La6Sb3Se2S (C2/m)

This crystal was derived from La2SbSe (P4/mmm; itself a constructed crystal) by replacing 33.3% of the Se by S in an ordered pattern.

How was it computed?
We optimised the atoms and lattice with plane-wave r2SCAN in our DFT code, keeping the symmetry. For comparison we relaxed it with the hybrid HSE06 (our DFT code), PBEsol (our DFT code) and the machine-learned potential MACE-MPA-0.

Computing times, on virtual CPUs of a shared AMD EPYC server
Method | k-points | One run
r2SCAN (our DFT code) | 5×5×4 | 2.2 min on 1 CPU
PBEsol (our DFT code) | 5×5×4 | 92 s on 1 CPU
r2SCAN+D3(BJ) (our DFT code) | 5×5×4 | 92 s on 1 CPU
mBEEF (VASP) | 5×5×4 | not given
HSE03 (our DFT code) | 5×5×4 | 2.1 min on 8 CPUs
HSE06 (our DFT code) | 5×5×4 | 1.8 min on 8 CPUs
MACE-MPA-0 | n/a | under 1 s on 1 CPU
One run is the wall time to compute the 12-atom cell from scratch, at fixed geometry with those k-points, plus any analysis of its bands, orbitals and charges, which differs between methods.

The formation energy's elemental references include the S8 molecule. HSE06 tends to make a metal's bands too wide and its moments too large, so a GGA is often nearer to measurement. The density of states is a broadened average over interpolated bands, and can be 20% or more from the value at the Fermi level itself.

Where are the atoms?
Monoclinic, C2/m (No. 12), with a = 14.131 Å, b = 6.329 Å, c = 8.937 Å, β = 108.3°
S 2d (0, 1/2, 1/2)
Se 4i (0.8320, 0, 0.166)
Sb 2b (0, 1/2, 0), 4i (0.1666, 0, 0.334)
La 4i (0.3366, 0, 0.174), 2c (0, 0, 1/2), 4i (0.6630, 0, 0.337), 2a (0, 0, 0)

What does the calculation predict?
Property | r2SCAN | HSE06 | PBEsol | MACE-MPA-0
Formation energy (eV/atom) | −1.898 | −1.859 | −1.638 | −1.637
Volume per atom (Å³) | 31.61 | 31.18 | 30.20 | 31.40
Bulk modulus (GPa) | n/a | n/a | 66 | 59
Density of states within 0.4 eV of E_F (states/eV per atom) | 0.45 | 0.35 | 0.46 | n/a
Shear modulus (GPa) | n/a | n/a | 35 | 34
Debye temperature from elasticity (K) | n/a | n/a | 251 | 246

It has no band gap in r2SCAN, and the states at the Fermi level are mainly La d. It has none in HSE03 or HSE06 either.

What is known of its stability?
At 0 K, r2SCAN finds no imaginary vibration at the zone centre.